Relaxed crystal structures

InN (Pnnm), relaxed in r2SCAN:
{"group": "Pnnm", "cell": {"a": 18.461, "b": 5.772, "c": 3.556}, "sites": [["In", "4g", 0.0587, 0.8068, 0], ["N", "4g", 0.0585, 0.1897, 0], ["In", "4g", 0.2769, 0.3113, 0], ["N", "4g", 0.2774, 0.6881, 0], ["In", "4g", 0.3887, 0.8104, 0], ["N", "4g", 0.3879, 0.1863, 0]]}

LaInN2 (Pnma), relaxed in r2SCAN:
{"group": "Pnma", "cell": {"a": 6.007, "b": 3.51, "c": 11.75}, "sites": [["La", "4c", 0.3897, 0.75, 0.3548], ["In", "4c", 0.8922, 0.25, 0.3934], ["N", "4c", 0.1309, 0.25, 0.2535], ["N", "4c", 0.7608, 0.75, 0.4845]]}

AcInN2 (Pnma), relaxed in r2SCAN:
{"group": "Pnma", "cell": {"a": 6.146, "b": 3.608, "c": 11.999}, "sites": [["Ac", "4c", 0.3894, 0.75, 0.355], ["In", "4c", 0.8975, 0.25, 0.3936], ["N", "4c", 0.1299, 0.25, 0.2555], ["N", "4c", 0.7714, 0.75, 0.4791]]}

KIn2VN4 (P3121), relaxed in r2SCAN:
{"group": "P3_121", "cell": {"a": 5.503, "c": 13.652}, "sites": [["K", "3a", 0.4253, 0, "1/3"], ["V", "3b", 0.2735, 0, "5/6"], ["In", "6c", 0.9239, 0.3403, 0.912], ["N", "6c", 0.489, 0.0265, 0.9384], ["N", "6c", 0.2305, 0.3043, 0.827]]}

ZnInSnN3 (Pnnm), relaxed in r2SCAN:
{"group": "Pnnm", "cell": {"a": 17.734, "b": 5.634, "c": 3.43}, "sites": [["Zn", "4g", 0.0572, 0.8202, 0], ["N", "4g", 0.0584, 0.1913, 0], ["In", "4g", 0.2824, 0.3274, 0], ["N", "4g", 0.2823, 0.7132, 0], ["Sn", "4g", 0.395, 0.8306, 0], ["N", "4g", 0.3952, 0.1967, 0]]}

Mg3In36CrN40 (Pm), relaxed in r2SCAN:
{"group": "Pm", "cell": {"a": 30.497, "b": 7.068, "c": 5.702, "beta": 89.87}, "sites": [["Mg", "2c", 0.0376, 0.2431, 0.7831], ["N", "2c", 0.0426, 0.2089, 0.192], ["Cr", "1a", 0.0678, 0, 0.3036], ["N", "1a", 0.0674, 0, 0.6049], ["In", "1b", 0.0664, 0.5, 0.3239], ["N", "1b", 0.0632, 0.5, 0.694], ["Mg", "1a", 0.13, 0, 0.8021], ["N", "1a", 0.1227, 0, 0.1931], ["In", "1b", 0.1302, 0.5, 0.8087], ["N", "1b", 0.1312, 0.5, 0.1889], ["In", "2c", 0.162, 0.2481, 0.3218], ["N", "2c", 0.1616, 0.2416, 0.698], ["In", "2c", 0.2284, 0.2481, 0.8124], ["N", "2c", 0.2284, 0.2472, 0.1937], ["In", "1a", 0.2632, 0, 0.3146], ["N", "1a", 0.2634, 0, 0.6939], ["In", "1b", 0.2619, 0.5, 0.3139], ["N", "1b", 0.2624, 0.5, 0.6941], ["In", "1a", 0.3303, 0, 0.8126], ["N", "1a", 0.3302, 0, 0.1927], ["In", "1b", 0.3296, 0.5, 0.8123], ["N", "1b", 0.3292, 0.5, 0.193], ["In", "2c", 0.3634, 0.2508, 0.3134], ["N", "2c", 0.3639, 0.2508, 0.6928], ["In", "2c", 0.4313, 0.2504, 0.8111], ["N", "2c", 0.4306, 0.2504, 0.1904], ["In", "1a", 0.4637, 0, 0.307], ["N", "1a", 0.464, 0, 0.6937], ["In", "1b", 0.464, 0.5, 0.3071], ["N", "1b", 0.4643, 0.5, 0.6937], ["In", "2c", 0.9695, 0.2432, 0.1787], ["N", "2c", 0.971, 0.2461, 0.8031], ["In", "1a", 0.9374, 0, 0.6877], ["N", "1a", 0.9364, 0, 0.3093], ["In", "1b", 0.9402, 0.5, 0.6887], ["N", "1b", 0.9405, 0.5, 0.3071], ["In", "1a", 0.8694, 0, 0.1855], ["N", "1a", 0.8698, 0, 0.807], ["In", "1b", 0.8719, 0.5, 0.1857], ["N", "1b", 0.8719, 0.5, 0.8061], ["In", "2c", 0.8373, 0.2519, 0.6882], ["N", "2c", 0.8373, 0.2526, 0.3077], ["In", "2c", 0.7699, 0.2511, 0.1883], ["N", "2c", 0.77, 0.2508, 0.8084], ["In", "1a", 0.7364, 0, 0.689], ["N", "1a", 0.7365, 0, 0.3087], ["In", "1b", 0.7359, 0.5, 0.6889], ["N", "1b", 0.7359, 0.5, 0.309], ["In", "1a", 0.6691, 0, 0.19], ["N", "1a", 0.6692, 0, 0.8098], ["In", "1b", 0.6687, 0.5, 0.1899], ["N", "1b", 0.6688, 0.5, 0.8099], ["In", "2c", 0.6353, 0.2496, 0.6896], ["N", "2c", 0.6351, 0.2495, 0.31], ["In", "2c", 0.5676, 0.2497, 0.1917], ["N", "2c", 0.5681, 0.2497, 0.8125], ["In", "1a", 0.5348, 0, 0.6958], ["N", "1a", 0.5346, 0, 0.3091], ["In", "1b", 0.5351, 0.5, 0.696], ["N", "1b", 0.5348, 0.5, 0.3092]]}

Mg3In28CrN32 (P3m1), relaxed in r2SCAN:
{"group": "P3m1", "cell": {"a": 14.078, "c": 5.661}, "sites": [["Cr", "1a", 0, 0, -0.0106], ["N", "1a", 0, 0, 0.2907], ["Mg", "3d", 0.0799, 0.9201, 0.4857], ["N", "3d", 0.0688, 0.9312, 0.8777], ["In", "6e", 0.245, 0.0004, 0.0063], ["N", "6e", 0.241, -0.0033, 0.3845], ["In", "3d", 0.2496, 0.7504, 0.0002], ["N", "3d", 0.2497, 0.7503, 0.3807], ["In", "3d", 0.7507, 0.2493, -0.0001], ["N", "3d", 0.751, 0.249, 0.3813], ["In", "3d", 0.4995, 0.5005, -0.0005], ["N", "3d", 0.4992, 0.5008, 0.3814], ["In", "1b", "1/3", "2/3", 0.4988], ["N", "1b", "1/3", "2/3", 0.8805], ["In", "3d", 0.5831, 0.4169, 0.4987], ["N", "3d", 0.5832, 0.4168, 0.8804], ["In", "3d", 0.8356, 0.1644, 0.4975], ["N", "3d", 0.8346, 0.1654, 0.8796], ["In", "6e", 0.082, 0.4121, 0.4973], ["N", "6e", 0.0819, 0.4118, 0.8808]]}

Zn3In36CrN40 (Pm), relaxed in r2SCAN:
{"group": "Pm", "cell": {"a": 30.38, "b": 7.047, "c": 5.725, "beta": 89.5}, "sites": [["Zn", "2c", 0.0369, 0.2443, 0.7343], ["N", "2c", 0.0412, 0.209, 0.2325], ["Cr", "1a", 0.0668, 0, 0.3224], ["N", "1a", 0.0682, 0, 0.6307], ["In", "1b", 0.0665, 0.5, 0.3216], ["N", "1b", 0.0629, 0.5, 0.6956], ["Zn", "1a", 0.1293, 0, 0.8167], ["N", "1a", 0.1219, 0, 0.2014], ["In", "1b", 0.1293, 0.5, 0.8195], ["N", "1b", 0.1317, 0.5, 0.1966], ["In", "2c", 0.1608, 0.2444, 0.3317], ["N", "2c", 0.16, 0.2382, 0.7086], ["In", "2c", 0.2271, 0.2467, 0.8236], ["N", "2c", 0.2276, 0.2466, 0.2031], ["In", "1a", 0.2625, 0, 0.3243], ["N", "1a", 0.2626, 0, 0.7021], ["In", "1b", 0.2608, 0.5, 0.3235], ["N", "1b", 0.261, 0.5, 0.7027], ["In", "1a", 0.3296, 0, 0.8203], ["N", "1a", 0.3296, 0, 0.1989], ["In", "1b", 0.3284, 0.5, 0.8198], ["N", "1b", 0.3283, 0.5, 0.1993], ["In", "2c", 0.3628, 0.2512, 0.3199], ["N", "2c", 0.3632, 0.2512, 0.6981], ["In", "2c", 0.4307, 0.2506, 0.8155], ["N", "2c", 0.4302, 0.2506, 0.1934], ["In", "1a", 0.4633, 0, 0.3105], ["N", "1a", 0.4637, 0, 0.6956], ["In", "1b", 0.4637, 0.5, 0.3105], ["N", "1b", 0.464, 0.5, 0.6956], ["In", "2c", 0.971, 0.2425, 0.1641], ["N", "2c", 0.973, 0.2453, 0.7904], ["In", "1a", 0.939, 0, 0.6713], ["N", "1a", 0.937, 0, 0.2949], ["In", "1b", 0.9419, 0.5, 0.6736], ["N", "1b", 0.9417, 0.5, 0.2935], ["In", "1a", 0.8702, 0, 0.173], ["N", "1a", 0.8714, 0, 0.7955], ["In", "1b", 0.873, 0.5, 0.1741], ["N", "1b", 0.8736, 0.5, 0.7951], ["In", "2c", 0.8384, 0.2519, 0.6768], ["N", "2c", 0.8381, 0.253, 0.2978], ["In", "2c", 0.7706, 0.2513, 0.1796], ["N", "2c", 0.771, 0.2509, 0.8008], ["In", "1a", 0.7371, 0, 0.6815], ["N", "1a", 0.7371, 0, 0.3024], ["In", "1b", 0.7366, 0.5, 0.6815], ["N", "1b", 0.7364, 0.5, 0.3029], ["In", "1a", 0.6695, 0, 0.185], ["N", "1a", 0.6698, 0, 0.806], ["In", "1b", 0.669, 0.5, 0.1849], ["N", "1b", 0.6693, 0.5, 0.8061], ["In", "2c", 0.6356, 0.2496, 0.6858], ["N", "2c", 0.6353, 0.2495, 0.3075], ["In", "2c", 0.5676, 0.2496, 0.1904], ["N", "2c", 0.5683, 0.2496, 0.8125], ["In", "1a", 0.5347, 0, 0.6956], ["N", "1a", 0.5345, 0, 0.3104], ["In", "1b", 0.535, 0.5, 0.6957], ["N", "1b", 0.5348, 0.5, 0.3105]]}

LiMgIn37CrN40 (Pm), relaxed in r2SCAN:
{"group": "Pm", "cell": {"a": 30.455, "b": 7.1, "c": 5.706, "beta": 90.12}, "sites": [["In", "2c", 0.0376, 0.2496, 0.7831], ["N", "2c", 0.04, 0.2013, 0.1911], ["Cr", "1a", 0.0657, 0, 0.2935], ["N", "1a", 0.0654, 0, 0.6168], ["Li", "1b", 0.0698, 0.5, 0.3135], ["N", "1b", 0.0648, 0.5, 0.6672], ["Mg", "1a", 0.1295, 0, 0.792], ["N", "1a", 0.1194, 0, 0.1857], ["In", "1b", 0.1311, 0.5, 0.8088], ["N", "1b", 0.1286, 0.5, 0.1802], ["In", "2c", 0.159, 0.2566, 0.3135], ["N", "2c", 0.1601, 0.2407, 0.6891], ["In", "2c", 0.2268, 0.2475, 0.8083], ["N", "2c", 0.2264, 0.2463, 0.1893], ["In", "1a", 0.2607, 0, 0.3112], ["N", "1a", 0.2617, 0, 0.6904], ["In", "1b", 0.2593, 0.5, 0.3094], ["N", "1b", 0.2604, 0.5, 0.6901], ["In", "1a", 0.3283, 0, 0.8121], ["N", "1a", 0.3283, 0, 0.192], ["In", "1b", 0.3274, 0.5, 0.8112], ["N", "1b", 0.3272, 0.5, 0.1919], ["In", "2c", 0.3609, 0.2509, 0.3136], ["N", "2c", 0.3618, 0.251, 0.6931], ["In", "2c", 0.4289, 0.2505, 0.8139], ["N", "2c", 0.4287, 0.2505, 0.1931], ["In", "1a", 0.4611, 0, 0.3109], ["N", "1a", 0.4617, 0, 0.6976], ["In", "1b", 0.4614, 0.5, 0.311], ["N", "1b", 0.462, 0.5, 0.6976], ["In", "2c", 0.9685, 0.2438, 0.1979], ["N", "2c", 0.9672, 0.2477, 0.8165], ["In", "1a", 0.9342, 0, 0.6973], ["N", "1a", 0.9343, 0, 0.3194], ["In", "1b", 0.936, 0.5, 0.6962], ["N", "1b", 0.938, 0.5, 0.3161], ["In", "1a", 0.867, 0, 0.1955], ["N", "1a", 0.8672, 0, 0.8166], ["In", "1b", 0.8691, 0.5, 0.1952], ["N", "1b", 0.8687, 0.5, 0.8154], ["In", "2c", 0.8342, 0.2513, 0.6965], ["N", "2c", 0.835, 0.2524, 0.3162], ["In", "2c", 0.7672, 0.251, 0.1965], ["N", "2c", 0.7672, 0.2506, 0.8165], ["In", "1a", 0.7336, 0, 0.6967], ["N", "1a", 0.7342, 0, 0.3164], ["In", "1b", 0.7332, 0.5, 0.6966], ["N", "1b", 0.7336, 0.5, 0.3166], ["In", "1a", 0.6663, 0, 0.1971], ["N", "1a", 0.6666, 0, 0.8168], ["In", "1b", 0.6659, 0.5, 0.197], ["N", "1b", 0.6663, 0.5, 0.8169], ["In", "2c", 0.6327, 0.2497, 0.6962], ["N", "2c", 0.6329, 0.2496, 0.3166], ["In", "2c", 0.5649, 0.2497, 0.1976], ["N", "2c", 0.5657, 0.2497, 0.8184], ["In", "1a", 0.5324, 0, 0.7013], ["N", "1a", 0.5324, 0, 0.3146], ["In", "1b", 0.5326, 0.5, 0.7015], ["N", "1b", 0.5327, 0.5, 0.3147]]}

Mg4In34CrSnN40 (Pm), relaxed in r2SCAN:
{"group": "Pm", "cell": {"a": 30.383, "b": 7.066, "c": 5.716, "beta": 89.46}, "sites": [["Mg", "2c", 0.0363, 0.2494, 0.6851], ["N", "2c", 0.0404, 0.2102, 0.2798], ["Cr", "1a", 0.0673, 0, 0.3423], ["N", "1a", 0.0716, 0, 0.6419], ["Mg", "1b", 0.068, 0.5, 0.3158], ["N", "1b", 0.0679, 0.5, 0.6797], ["Mg", "1a", 0.1294, 0, 0.8285], ["N", "1a", 0.1227, 0, 0.2072], ["Sn", "1b", 0.1287, 0.5, 0.8189], ["N", "1b", 0.1301, 0.5, 0.1829], ["In", "2c", 0.1599, 0.2494, 0.3292], ["N", "2c", 0.1607, 0.2508, 0.711], ["In", "2c", 0.2281, 0.2502, 0.8264], ["N", "2c", 0.2274, 0.2475, 0.2067], ["In", "1a", 0.2621, 0, 0.3259], ["N", "1a", 0.262, 0, 0.7051], ["In", "1b", 0.2611, 0.5, 0.3253], ["N", "1b", 0.2622, 0.5, 0.7046], ["In", "1a", 0.3295, 0, 0.8219], ["N", "1a", 0.3293, 0, 0.2013], ["In", "1b", 0.3295, 0.5, 0.8217], ["N", "1b", 0.3286, 0.5, 0.2015], ["In", "2c", 0.3628, 0.2505, 0.3211], ["N", "2c", 0.3633, 0.25, 0.6998], ["In", "2c", 0.431, 0.2501, 0.8162], ["N", "2c", 0.4302, 0.2503, 0.1948], ["In", "1a", 0.4635, 0, 0.3109], ["N", "1a", 0.4638, 0, 0.6966], ["In", "1b", 0.4637, 0.5, 0.3109], ["N", "1b", 0.4639, 0.5, 0.6967], ["In", "2c", 0.9718, 0.2431, 0.1632], ["N", "2c", 0.9726, 0.247, 0.7902], ["In", "1a", 0.9386, 0, 0.673], ["N", "1a", 0.9376, 0, 0.2943], ["In", "1b", 0.9404, 0.5, 0.6756], ["N", "1b", 0.9417, 0.5, 0.2936], ["In", "1a", 0.8706, 0, 0.1742], ["N", "1a", 0.8709, 0, 0.796], ["In", "1b", 0.8731, 0.5, 0.1757], ["N", "1b", 0.8724, 0.5, 0.7963], ["In", "2c", 0.838, 0.2513, 0.6778], ["N", "2c", 0.8381, 0.2524, 0.2981], ["In", "2c", 0.7706, 0.2511, 0.1805], ["N", "2c", 0.7705, 0.2506, 0.8013], ["In", "1a", 0.7369, 0, 0.6823], ["N", "1a", 0.7369, 0, 0.3027], ["In", "1b", 0.7365, 0.5, 0.6823], ["N", "1b", 0.7364, 0.5, 0.3031], ["In", "1a", 0.6694, 0, 0.1857], ["N", "1a", 0.6694, 0, 0.8062], ["In", "1b", 0.669, 0.5, 0.1857], ["N", "1b", 0.6691, 0.5, 0.8063], ["In", "2c", 0.6356, 0.2497, 0.6864], ["N", "2c", 0.6353, 0.2496, 0.3076], ["In", "2c", 0.5676, 0.2498, 0.1909], ["N", "2c", 0.5681, 0.2498, 0.8125], ["In", "1a", 0.5349, 0, 0.6961], ["N", "1a", 0.5345, 0, 0.3103], ["In", "1b", 0.535, 0.5, 0.6963], ["N", "1b", 0.5347, 0.5, 0.3104]]}

Mg3In36CrN40 (Pm), no spin, relaxed in r2SCAN:
{"group": "Pm", "cell": {"a": 30.497, "b": 7.068, "c": 5.702, "beta": 89.87}, "sites": [["Mg", "2c", 0.0376, 0.2431, 0.783], ["N", "2c", 0.0426, 0.2089, 0.1919], ["Cr", "1a", 0.0678, 0, 0.3035], ["N", "1a", 0.0674, 0, 0.6048], ["In", "1b", 0.0664, 0.5, 0.3238], ["N", "1b", 0.0632, 0.5, 0.6939], ["Mg", "1a", 0.13, 0, 0.802], ["N", "1a", 0.1227, 0, 0.193], ["In", "1b", 0.1302, 0.5, 0.8087], ["N", "1b", 0.1312, 0.5, 0.1888], ["In", "2c", 0.162, 0.2481, 0.3218], ["N", "2c", 0.1616, 0.2416, 0.698], ["In", "2c", 0.2284, 0.2481, 0.8124], ["N", "2c", 0.2284, 0.2472, 0.1936], ["In", "1a", 0.2632, 0, 0.3146], ["N", "1a", 0.2634, 0, 0.6938], ["In", "1b", 0.2619, 0.5, 0.3139], ["N", "1b", 0.2624, 0.5, 0.6941], ["In", "1a", 0.3303, 0, 0.8126], ["N", "1a", 0.3302, 0, 0.1927], ["In", "1b", 0.3296, 0.5, 0.8123], ["N", "1b", 0.3292, 0.5, 0.1929], ["In", "2c", 0.3634, 0.2508, 0.3134], ["N", "2c", 0.3639, 0.2508, 0.6928], ["In", "2c", 0.4313, 0.2504, 0.8111], ["N", "2c", 0.4306, 0.2504, 0.1904], ["In", "1a", 0.4637, 0, 0.307], ["N", "1a", 0.464, 0, 0.6937], ["In", "1b", 0.464, 0.5, 0.3071], ["N", "1b", 0.4643, 0.5, 0.6937], ["In", "2c", 0.9695, 0.2432, 0.1786], ["N", "2c", 0.971, 0.2461, 0.8031], ["In", "1a", 0.9374, 0, 0.6876], ["N", "1a", 0.9364, 0, 0.3092], ["In", "1b", 0.9402, 0.5, 0.6887], ["N", "1b", 0.9405, 0.5, 0.307], ["In", "1a", 0.8694, 0, 0.1854], ["N", "1a", 0.8698, 0, 0.807], ["In", "1b", 0.8719, 0.5, 0.1857], ["N", "1b", 0.8719, 0.5, 0.806], ["In", "2c", 0.8373, 0.2519, 0.6881], ["N", "2c", 0.8373, 0.2526, 0.3077], ["In", "2c", 0.7699, 0.2511, 0.1882], ["N", "2c", 0.77, 0.2508, 0.8084], ["In", "1a", 0.7364, 0, 0.689], ["N", "1a", 0.7365, 0, 0.3087], ["In", "1b", 0.7359, 0.5, 0.6889], ["N", "1b", 0.7359, 0.5, 0.309], ["In", "1a", 0.6691, 0, 0.19], ["N", "1a", 0.6692, 0, 0.8098], ["In", "1b", 0.6687, 0.5, 0.1899], ["N", "1b", 0.6688, 0.5, 0.8099], ["In", "2c", 0.6353, 0.2496, 0.6896], ["N", "2c", 0.6351, 0.2495, 0.31], ["In", "2c", 0.5676, 0.2497, 0.1917], ["N", "2c", 0.5681, 0.2497, 0.8125], ["In", "1a", 0.5348, 0, 0.6958], ["N", "1a", 0.5346, 0, 0.3091], ["In", "1b", 0.5351, 0.5, 0.696], ["N", "1b", 0.5348, 0.5, 0.3092]]}

Mg3In28CrN32 (P3m1), relaxed in r2SCANh:
{"group": "P3m1", "cell": {"a": 14.042, "c": 5.635}, "sites": [["Cr", "1a", 0, 0, -0.0106], ["N", "1a", 0, 0, 0.2894], ["Mg", "3d", 0.0801, 0.9199, 0.4852], ["N", "3d", 0.0687, 0.9313, 0.8792], ["In", "6e", 0.2452, 0.0005, 0.006], ["N", "6e", 0.2414, -0.0031, 0.3846], ["In", "3d", 0.2496, 0.7504, 0.0002], ["N", "3d", 0.2497, 0.7503, 0.381], ["In", "3d", 0.7506, 0.2494, -0.0003], ["N", "3d", 0.751, 0.249, 0.3815], ["In", "3d", 0.4995, 0.5005, -0.0007], ["N", "3d", 0.4992, 0.5008, 0.3816], ["In", "1b", "1/3", "2/3", 0.4988], ["N", "1b", "1/3", "2/3", 0.881], ["In", "3d", 0.5831, 0.4169, 0.4986], ["N", "3d", 0.5831, 0.4169, 0.8807], ["In", "3d", 0.8355, 0.1645, 0.4975], ["N", "3d", 0.8346, 0.1654, 0.8799], ["In", "6e", 0.0821, 0.4123, 0.4972], ["N", "6e", 0.0819, 0.4119, 0.8812]]}

Mg3In28CrN32 (P1), relaxed in r2SCAN:
{"group": "P1", "cell": {"a": 14.084, "b": 14.073, "c": 5.662, "alpha": 90, "beta": 90.01, "gamma": 119.99}, "sites": [["Cr", "1a", -0.0005, 0.0001, 0.9894], ["N", "1a", -0.0013, 0.0005, 0.2968], ["Mg", "1a", 0.2503, 0.0034, 0.0004], ["N", "1a", 0.2463, -0.0005, 0.3671], ["In", "1a", 0.4968, -0.0014, -0.0034], ["N", "1a", 0.4994, -0.0012, 0.379], ["In", "1a", 0.7543, 0.001, 0.0062], ["N", "1a", 0.7552, 0.9969, 0.384], ["In", "1a", -0.0005, 0.2451, 0.0064], ["N", "1a", 0.003, 0.2446, 0.3842], ["In", "1a", 0.2476, 0.2425, 0.0061], ["N", "1a", 0.2408, 0.2438, 0.3843], ["In", "1a", 0.496, 0.2472, -0.0034], ["N", "1a", 0.4984, 0.2491, 0.3786], ["In", "1a", 0.75, 0.2492, -0.0009], ["N", "1a", 0.7512, 0.2492, 0.3804], ["In", "1a", 0.0012, 0.5002, -0.0005], ["N", "1a", 0.0014, 0.5004, 0.3812], ["In", "1a", 0.2501, 0.4993, 0.0004], ["N", "1a", 0.2499, 0.4997, 0.381], ["In", "1a", 0.499, 0.4998, -0.001], ["N", "1a", 0.499, 0.5007, 0.3811], ["In", "1a", 0.7497, 0.5001, -0.0003], ["N", "1a", 0.7507, 0.5015, 0.3811], ["In", "1a", -0.0001, 0.7542, 0.0015], ["N", "1a", 0.0009, 0.7547, 0.3832], ["In", "1a", 0.252, 0.7546, -0.0008], ["N", "1a", 0.2502, 0.751, 0.3802], ["In", "1a", 0.5005, 0.7508, -0.0005], ["N", "1a", 0.5005, 0.7505, 0.3801], ["In", "1a", 0.7547, 0.7548, 0.007], ["N", "1a", 0.7554, 0.7591, 0.3854], ["Mg", "1a", 0.0801, 0.161, 0.4848], ["N", "1a", 0.0674, 0.1357, 0.8785], ["In", "1a", 0.33, 0.1649, 0.5001], ["N", "1a", 0.3295, 0.1615, 0.8791], ["In", "1a", 0.5831, 0.1663, 0.4972], ["N", "1a", 0.5836, 0.1666, 0.8787], ["In", "1a", 0.8353, 0.1646, 0.4972], ["N", "1a", 0.835, 0.1658, 0.8791], ["In", "1a", 0.0826, 0.4122, 0.4974], ["N", "1a", 0.0823, 0.412, 0.8807], ["In", "1a", 0.3297, 0.4115, 0.4977], ["N", "1a", 0.3294, 0.411, 0.8813], ["In", "1a", 0.5822, 0.416, 0.4983], ["N", "1a", 0.5831, 0.4166, 0.8799], ["In", "1a", 0.8336, 0.4165, 0.4991], ["N", "1a", 0.8342, 0.4172, 0.8805], ["In", "1a", 0.0842, 0.6681, 0.4989], ["N", "1a", 0.0827, 0.6701, 0.8815], ["In", "1a", 0.3335, 0.667, 0.4991], ["N", "1a", 0.3329, 0.6668, 0.8809], ["In", "1a", 0.5869, 0.6697, 0.4975], ["N", "1a", 0.588, 0.67, 0.881], ["In", "1a", 0.8319, 0.6689, 0.4995], ["N", "1a", 0.8346, 0.6692, 0.8809], ["In", "1a", 0.0842, 0.9228, 0.4874], ["N", "1a", 0.0694, 0.9317, 0.885], ["In", "1a", 0.3314, 0.919, 0.5012], ["N", "1a", 0.3288, 0.9204, 0.8816], ["In", "1a", 0.5873, 0.9184, 0.4968], ["N", "1a", 0.5879, 0.9184, 0.8801], ["Mg", "1a", 0.839, 0.9204, 0.4871], ["N", "1a", 0.8625, 0.9314, 0.8793]]}
